Relaxed structures: P63/mmc Ti2InN(0001) on Fd-3m C(111)

9 cells of Ti2InN(0001) on 13 of C(111), with [1-210] along [3-41]; the film is strained by −1.3% and −1.3% in the plane and +1.0% along its normal. The learned potential PET-MAD placed the film on the substrate, for up to three pairs of terminations. DFT then relaxed up to 6 Å on each side of the interface, with the rest of the substrate held and the rest of the film rigid, and the same atoms of each slab alone.

The interface (182 C, 13 H, 18 In, 18 N and 36 Ti atoms), relaxed in r2SCAN+rVV10:
267
Lattice="-2.5165 8.7173 0 -6.2911 -6.5379 0 0 0 40.96" pbc="T T F"
H -6.29 -3.632 6.73
H -3.773 -3.632 6.73
H -7.548 -1.453 6.73
H -5.031 -1.453 6.73
H -2.515 -1.453 6.73
H -6.29 0.726 6.73
H -3.773 0.726 6.73
H -1.257 0.726 6.73
H -7.548 2.905 6.73
H -5.031 2.905 6.73
H -2.515 2.905 6.73
H -3.773 5.085 6.73
H -2.515 7.264 6.73
C -6.291 -3.633 7.83
C -3.774 -3.633 7.83
C -7.549 -1.453 7.83
C -5.032 -1.453 7.83
C -2.516 -1.453 7.83
C -6.291 0.726 7.83
C -3.774 0.726 7.83
C -1.258 0.726 7.83
C -7.549 2.905 7.83
C -5.032 2.905 7.83
C -2.516 2.905 7.83
C -3.774 5.085 7.83
C -2.516 7.264 7.83
C -6.291 -5.086 8.314
C -5.032 -2.906 8.314
C -6.291 -0.727 8.314
C -3.774 -0.727 8.314
C -1.258 -0.727 8.314
C -7.549 1.452 8.314
C -5.032 1.452 8.314
C -2.516 1.452 8.314
C -6.29 3.632 8.314
C -3.774 3.632 8.314
C -1.258 3.632 8.314
C -5.032 5.811 8.314
C -2.516 5.811 8.314
C -6.291 -5.085 9.856
C -5.033 -2.906 9.856
C -6.291 -0.727 9.856
C -3.775 -0.727 9.856
C -1.258 -0.727 9.856
C -7.549 1.453 9.856
C -5.033 1.453 9.856
C -2.516 1.453 9.856
C -6.291 3.632 9.856
C -3.775 3.632 9.856
C -1.258 3.632 9.856
C -5.033 5.811 9.856
C -2.516 5.811 9.856
C -5.033 -4.359 10.369
C -6.291 -2.18 10.369
C -3.774 -2.18 10.369
C -7.549 0 10.369
C -5.033 0 10.369
C -2.516 0 10.369
C 0 -0.001 10.369
C -6.291 2.179 10.369
C -3.774 2.179 10.369
C -1.258 2.179 10.369
C -5.033 4.358 10.369
C -2.516 4.358 10.369
C -3.774 6.538 10.369
C -5.033 -4.359 11.906
C -6.291 -2.179 11.906
C -3.775 -2.179 11.906
C -7.549 0 11.906
C -5.033 0 11.906
C -2.517 0 11.906
C 0 0 11.906
C -6.291 2.179 11.906
C -3.775 2.179 11.906
C -1.258 2.179 11.906
C -5.033 4.359 11.906
C -2.517 4.359 11.906
C -3.775 6.538 11.906
C -6.291 -3.632 12.42
C -3.775 -3.632 12.42
C -7.549 -1.453 12.42
C -5.033 -1.453 12.42
C -2.517 -1.453 12.42
C -6.291 0.726 12.42
C -3.775 0.726 12.42
C -1.258 0.726 12.42
C -7.549 2.906 12.42
C -5.033 2.906 12.42
C -2.517 2.906 12.42
C -3.775 5.085 12.42
C -2.517 7.264 12.42
C -6.291 -3.632 13.961
C -3.775 -3.632 13.961
C -7.549 -1.453 13.961
C -5.033 -1.453 13.961
C -2.517 -1.453 13.961
C -6.291 0.726 13.961
C -3.775 0.726 13.961
C -1.258 0.726 13.961
C -7.549 2.906 13.961
C -5.033 2.906 13.961
C -2.517 2.906 13.961
C -3.775 5.085 13.961
C -2.517 7.264 13.961
C -6.291 -5.085 14.475
C -5.033 -2.906 14.475
C -6.291 -0.726 14.475
C -3.775 -0.726 14.475
C -1.258 -0.726 14.475
C -7.549 1.453 14.475
C -5.033 1.453 14.475
C -2.517 1.453 14.475
C -6.291 3.632 14.475
C -3.775 3.632 14.475
C -1.258 3.632 14.475
C -5.033 5.812 14.475
C -2.517 5.812 14.475
C -6.291 -5.085 16.015
C -5.033 -2.906 16.015
C -6.291 -0.726 16.015
C -3.775 -0.726 16.015
C -1.258 -0.726 16.015
C -7.549 1.453 16.015
C -5.033 1.453 16.015
C -2.517 1.453 16.015
C -6.291 3.632 16.015
C -3.775 3.632 16.015
C -1.258 3.632 16.015
C -5.033 5.812 16.015
C -2.517 5.812 16.015
C -5.033 -4.359 16.529
C -6.291 -2.179 16.529
C -3.775 -2.179 16.529
C -7.549 0 16.529
C -5.033 0 16.529
C -2.517 0 16.529
C 0 0 16.529
C -6.291 2.179 16.529
C -3.775 2.179 16.529
C -1.258 2.179 16.529
C -5.033 4.359 16.529
C -2.517 4.359 16.529
C -3.775 6.538 16.529
C -5.038 -4.36 18.079
C -6.293 -2.175 18.074
C -3.776 -2.175 18.094
C -7.552 0.007 18.075
C -5.035 0.004 18.081
C -2.515 -0.005 18.074
C -0.002 -0.001 18.076
C -6.297 2.181 18.073
C -3.776 2.181 18.062
C -1.26 2.18 18.061
C -5.042 4.359 18.075
C -2.518 4.357 18.062
C -3.771 6.538 18.081
C -6.293 -3.626 18.573
C -3.788 -3.631 18.592
C -2.508 -1.46 18.592
C -7.552 -1.441 18.571
C -5.034 -1.442 18.591
C -6.296 0.735 18.591
C -3.772 0.725 18.573
C -1.254 0.725 18.574
C -7.556 2.902 18.591
C -5.042 2.901 18.574
C -2.518 2.905 18.553
C -3.782 5.083 18.574
C -2.512 7.266 18.592
C -6.306 -3.615 20.13
C -7.566 -1.453 20.124
C -3.759 0.729 20.131
C -1.256 0.737 20.128
C -5.029 2.898 20.13
C -2.517 2.902 20.082
C -3.783 5.065 20.133
C -3.783 -3.635 20.182
C -2.512 -1.456 20.181
C -5.038 -1.441 20.178
C -6.285 0.729 20.168
C -7.556 2.914 20.169
C -2.521 7.261 20.171
C -6.307 -5.049 20.635
C -4.999 1.449 20.64
C -2.488 1.471 20.573
C -3.772 3.59 20.574
C -1.295 3.65 20.569
C -2.543 5.783 20.637
C -5.066 -2.879 20.669
C -6.326 -0.714 20.66
C -3.745 -0.711 20.67
C -1.237 -0.708 20.661
C -7.55 1.455 20.703
C -6.29 3.607 20.664
C -5.036 5.776 20.672
Ti -6.341 -6.09 22.534
Ti -4.125 -3.81 22.484
Ti -7.004 -3.274 22.515
Ti -2.204 -1.613 22.48
Ti -5.05 -1.045 22.482
Ti -7.925 -0.191 22.527
Ti -3.155 1.205 22.518
Ti -5.933 2.015 22.522
Ti -3.726 4.357 22.498
N -1.338 1.687 23.607
N -4.221 2.526 23.608
N -2.053 4.603 23.61
N -5.449 -2.644 23.72
N -3.393 -0.466 23.715
N -6.268 0.267 23.664
N -7.171 3.21 23.668
N -5.059 5.378 23.721
N -2.983 7.502 23.676
Ti -2.541 2.941 24.724
Ti -5.899 -4.371 24.785
Ti -3.794 -2.145 24.785
Ti -6.735 -1.43 24.77
Ti -1.7 0.047 24.772
Ti -4.667 0.789 24.782
Ti -7.57 1.477 24.785
Ti -5.462 3.652 24.774
Ti -3.334 5.853 24.779
In -6.313 -6.031 27.172
In -4.216 -3.852 27.172
In -7.152 -3.125 27.172
In -2.119 -1.673 27.172
In -5.055 -0.946 27.172
In -7.991 -0.22 27.172
In -2.958 1.233 27.172
In -5.894 1.96 27.172
In -3.797 4.139 27.172
Ti -5.894 -4.338 29.537
Ti -3.797 -2.159 29.537
Ti -6.732 -1.432 29.537
Ti -1.7 0.021 29.537
Ti -4.635 0.747 29.537
Ti -7.571 1.474 29.537
Ti -2.538 2.926 29.537
Ti -5.474 3.653 29.537
Ti -3.377 5.832 29.537
N -5.475 -2.643 30.663
N -3.378 -0.463 30.663
N -6.314 0.263 30.663
N -1.281 1.716 30.663
N -4.217 2.442 30.663
N -7.153 3.169 30.663
N -2.12 4.622 30.663
N -5.056 5.348 30.663
N -2.959 7.527 30.663
Ti -6.312 -6.032 31.789
Ti -4.215 -3.853 31.789
Ti -7.151 -3.126 31.789
Ti -2.118 -1.674 31.789
Ti -5.054 -0.947 31.789
Ti -7.99 -0.221 31.789
Ti -2.957 1.232 31.789
Ti -5.893 1.959 31.789
Ti -3.796 4.138 31.789
In -5.893 -4.338 34.252
In -3.796 -2.159 34.252
In -6.732 -1.432 34.252
In -1.699 0.021 34.252
In -4.635 0.747 34.252
In -7.571 1.474 34.252
In -2.538 2.926 34.252
In -5.474 3.653 34.252
In -3.377 5.832 34.252

The slab of Fd-3m C(111) alone (182 C and 13 H atoms), relaxed in r2SCAN+rVV10:
195
Lattice="-2.5165 8.7173 0 -6.2911 -6.5379 0 0 0 28" pbc="T T F"
H -6.29 -3.632 7.019
H -3.773 -3.632 7.019
H -7.548 -1.453 7.019
H -5.031 -1.453 7.019
H -2.515 -1.453 7.019
H -6.29 0.726 7.019
H -3.773 0.726 7.019
H -1.257 0.726 7.019
H -7.548 2.905 7.019
H -5.031 2.905 7.019
H -2.515 2.905 7.019
H -3.773 5.085 7.019
H -2.515 7.264 7.019
C -6.291 -3.633 8.119
C -3.774 -3.633 8.119
C -7.549 -1.453 8.119
C -5.032 -1.453 8.119
C -2.516 -1.453 8.119
C -6.291 0.726 8.119
C -3.774 0.726 8.119
C -1.258 0.726 8.119
C -7.549 2.905 8.119
C -5.032 2.905 8.119
C -2.516 2.905 8.119
C -3.774 5.085 8.119
C -2.516 7.264 8.119
C -6.291 -5.086 8.603
C -5.032 -2.906 8.603
C -6.291 -0.727 8.603
C -3.774 -0.727 8.603
C -1.258 -0.727 8.603
C -7.549 1.452 8.603
C -5.032 1.452 8.603
C -2.516 1.452 8.603
C -6.29 3.632 8.603
C -3.774 3.632 8.603
C -1.258 3.632 8.603
C -5.032 5.811 8.603
C -2.516 5.811 8.603
C -6.291 -5.085 10.145
C -5.033 -2.906 10.145
C -6.291 -0.727 10.145
C -3.775 -0.727 10.145
C -1.258 -0.727 10.145
C -7.549 1.453 10.145
C -5.033 1.453 10.145
C -2.516 1.453 10.145
C -6.291 3.632 10.145
C -3.775 3.632 10.145
C -1.258 3.632 10.145
C -5.033 5.811 10.145
C -2.516 5.811 10.145
C -5.033 -4.359 10.657
C -6.291 -2.18 10.657
C -3.774 -2.18 10.657
C -7.549 0 10.657
C -5.033 0 10.657
C -2.516 0 10.657
C 0 -0.001 10.657
C -6.291 2.179 10.657
C -3.774 2.179 10.657
C -1.258 2.179 10.657
C -5.033 4.358 10.657
C -2.516 4.358 10.657
C -3.774 6.538 10.657
C -5.033 -4.359 12.195
C -6.291 -2.179 12.195
C -3.775 -2.179 12.195
C -7.549 0 12.195
C -5.033 0 12.195
C -2.517 0 12.195
C 0 0 12.195
C -6.291 2.179 12.195
C -3.775 2.179 12.195
C -1.258 2.179 12.195
C -5.033 4.359 12.195
C -2.517 4.359 12.195
C -3.775 6.538 12.195
C -6.291 -3.632 12.709
C -3.775 -3.632 12.709
C -7.549 -1.453 12.709
C -5.033 -1.453 12.709
C -2.517 -1.453 12.709
C -6.291 0.726 12.709
C -3.775 0.726 12.709
C -1.258 0.726 12.709
C -7.549 2.906 12.709
C -5.033 2.906 12.709
C -2.517 2.906 12.709
C -3.775 5.085 12.709
C -2.517 7.264 12.709
C -6.291 -3.632 14.25
C -3.775 -3.632 14.25
C -7.549 -1.453 14.25
C -5.033 -1.453 14.25
C -2.517 -1.453 14.25
C -6.291 0.726 14.25
C -3.775 0.726 14.25
C -1.258 0.726 14.25
C -7.549 2.906 14.25
C -5.033 2.906 14.25
C -2.517 2.906 14.25
C -3.775 5.085 14.25
C -2.517 7.264 14.25
C -6.291 -5.085 14.763
C -5.033 -2.906 14.763
C -6.291 -0.726 14.763
C -3.775 -0.726 14.763
C -1.258 -0.726 14.763
C -7.549 1.453 14.763
C -5.033 1.453 14.763
C -2.517 1.453 14.763
C -6.291 3.632 14.763
C -3.775 3.632 14.763
C -1.258 3.632 14.763
C -5.033 5.812 14.763
C -2.517 5.812 14.763
C -6.291 -5.085 16.304
C -5.033 -2.906 16.304
C -6.291 -0.726 16.304
C -3.775 -0.726 16.304
C -1.258 -0.726 16.304
C -7.549 1.453 16.304
C -5.033 1.453 16.304
C -2.517 1.453 16.304
C -6.291 3.632 16.304
C -3.775 3.632 16.304
C -1.258 3.632 16.304
C -5.033 5.812 16.304
C -2.517 5.812 16.304
C -5.033 -4.359 16.818
C -6.291 -2.179 16.818
C -3.775 -2.179 16.818
C -7.549 0 16.818
C -5.033 0 16.818
C -2.517 0 16.818
C 0 0 16.818
C -6.291 2.179 16.818
C -3.775 2.179 16.818
C -1.258 2.179 16.818
C -5.033 4.359 16.818
C -2.517 4.359 16.818
C -3.775 6.538 16.818
C -5.03 -4.363 18.375
C -6.291 -2.181 18.375
C -3.775 -2.182 18.375
C -7.551 0 18.377
C -5.031 -0.002 18.377
C -2.521 0.001 18.375
C -0.003 -0.001 18.378
C -6.288 2.178 18.378
C -3.776 2.182 18.373
C -1.261 2.18 18.373
C -5.031 4.359 18.375
C -2.519 4.362 18.374
C -3.779 6.539 18.377
C -6.29 -3.636 18.854
C -3.774 -3.635 18.86
C -7.55 -1.454 18.855
C -5.033 -1.456 18.857
C -2.52 -1.452 18.862
C -6.291 0.723 18.857
C -3.776 0.73 18.857
C -1.262 0.727 18.855
C -7.549 2.901 18.856
C -5.032 2.907 18.86
C -2.518 2.907 18.854
C -3.775 5.087 18.861
C -2.519 7.262 18.86
C -6.291 -3.635 20.542
C -3.772 -3.63 20.545
C -7.548 -1.454 20.546
C -5.033 -1.457 20.546
C -2.516 -1.449 20.544
C -3.774 0.726 20.55
C -1.258 0.729 20.545
C -7.546 2.904 20.547
C -5.031 2.908 20.548
C -3.772 5.089 20.549
C -2.515 7.267 20.547
C -6.288 0.724 20.551
C -2.516 2.907 20.551
C -6.288 -5.088 20.812
C -5.033 -2.909 20.812
C -6.289 -0.729 20.812
C -3.778 -0.727 20.814
C -1.256 -0.724 20.811
C -7.546 1.451 20.811
C -5.031 1.455 20.812
C -2.518 1.453 20.816
C -6.29 3.633 20.81
C -3.773 3.636 20.813
C -1.256 3.632 20.815
C -5.031 5.815 20.812
C -2.512 5.814 20.812

The strained slab of P63/mmc Ti2InN(0001) alone (18 In, 18 N and 36 Ti atoms), relaxed in r2SCAN+rVV10:
72
Lattice="-2.5165 8.7173 0 -6.2911 -6.5379 0 0 0 25.6" pbc="T T F"
Ti -6.372 -5.983 6.924
Ti -4.275 -3.804 6.924
Ti -7.211 -3.078 6.924
Ti -2.178 -1.625 6.924
Ti -5.114 -0.898 6.924
Ti -8.05 -0.172 6.924
Ti -3.017 1.281 6.924
Ti -5.953 2.007 6.924
Ti -3.856 4.187 6.924
N -5.535 -2.597 8.042
N -3.438 -0.418 8.042
N -6.374 0.309 8.042
N -1.341 1.761 8.042
N -4.277 2.488 8.042
N -7.212 3.214 8.042
N -2.179 4.667 8.042
N -5.115 5.394 8.042
N -3.018 7.573 8.042
Ti -5.954 -4.293 9.164
Ti -3.857 -2.113 9.164
Ti -6.793 -1.387 9.164
Ti -1.76 0.066 9.164
Ti -4.696 0.792 9.164
Ti -7.632 1.519 9.164
Ti -2.599 2.972 9.164
Ti -5.535 3.698 9.164
Ti -3.438 5.877 9.164
In -6.375 -5.988 11.56
In -4.278 -3.809 11.56
In -7.214 -3.083 11.56
In -2.181 -1.63 11.56
In -5.117 -0.903 11.56
In -8.053 -0.177 11.56
In -3.02 1.276 11.56
In -5.956 2.003 11.56
In -3.859 4.182 11.56
Ti -5.955 -4.295 13.926
Ti -3.858 -2.116 13.926
Ti -6.794 -1.389 13.926
Ti -1.761 0.064 13.926
Ti -4.697 0.79 13.926
Ti -7.633 1.516 13.926
Ti -2.6 2.969 13.926
Ti -5.536 3.696 13.926
Ti -3.439 5.875 13.926
N -5.537 -2.6 15.052
N -3.44 -0.42 15.052
N -6.375 0.306 15.052
N -1.343 1.759 15.052
N -4.278 2.485 15.052
N -7.214 3.212 15.052
N -2.181 4.665 15.052
N -5.117 5.391 15.052
N -3.02 7.57 15.052
Ti -6.374 -5.989 16.177
Ti -4.277 -3.81 16.177
Ti -7.213 -3.084 16.177
Ti -2.18 -1.631 16.177
Ti -5.116 -0.904 16.177
Ti -8.052 -0.178 16.177
Ti -3.019 1.275 16.177
Ti -5.955 2.001 16.177
Ti -3.858 4.181 16.177
In -5.955 -4.295 18.641
In -3.858 -2.116 18.641
In -6.794 -1.389 18.641
In -1.761 0.064 18.641
In -4.697 0.79 18.641
In -7.633 1.517 18.641
In -2.6 2.969 18.641
In -5.536 3.696 18.641
In -3.439 5.875 18.641
